Relaxed crystal structures

Ti2VO6 (P42/m), relaxed in r2SCANh:
{"group": "P4_2/m", "cell": {"a": 6.453, "c": 8.849}, "sites": [["Ti", "8k", 0.2274, 0.262, 0.1717], ["V", "4j", 0.279, 0.748, 0], ["O", "4j", 0.0532, 0.2515, 0], ["O", "4j", 0.4538, 0.2519, 0], ["O", "8k", 0.0509, 0.251, 0.3348], ["O", "8k", 0.2498, 0.5568, 0.1668]]}

VWO4 (C2/m), relaxed in r2SCAN+U:
{"group": "C2/m", "cell": {"a": 12.339, "b": 3.894, "c": 6.624, "beta": 107.44}, "sites": [["W", "4i", 0.1075, 0, 0.7248], ["V", "4i", 0.1991, 0, 0.3159], ["O", "4i", 0.1389, 0, 0.0007], ["O", "4i", 0.2574, 0, 0.6539], ["O", "4i", 0.0576, 0, 0.3714], ["O", "4i", 0.369, 0, 0.3084]]}

VWO4 (P-421m), relaxed in r2SCAN+U:
{"group": "P-42_1m", "cell": {"a": 4.577, "c": 6.27}, "sites": [["V", "2c", 0, 0.5, 0.128], ["W", "2c", 0, 0.5, 0.6413], ["O", "4e", 0.3056, 0.8056, 0.1229], ["O", "4e", 0.2934, 0.7934, 0.615]]}
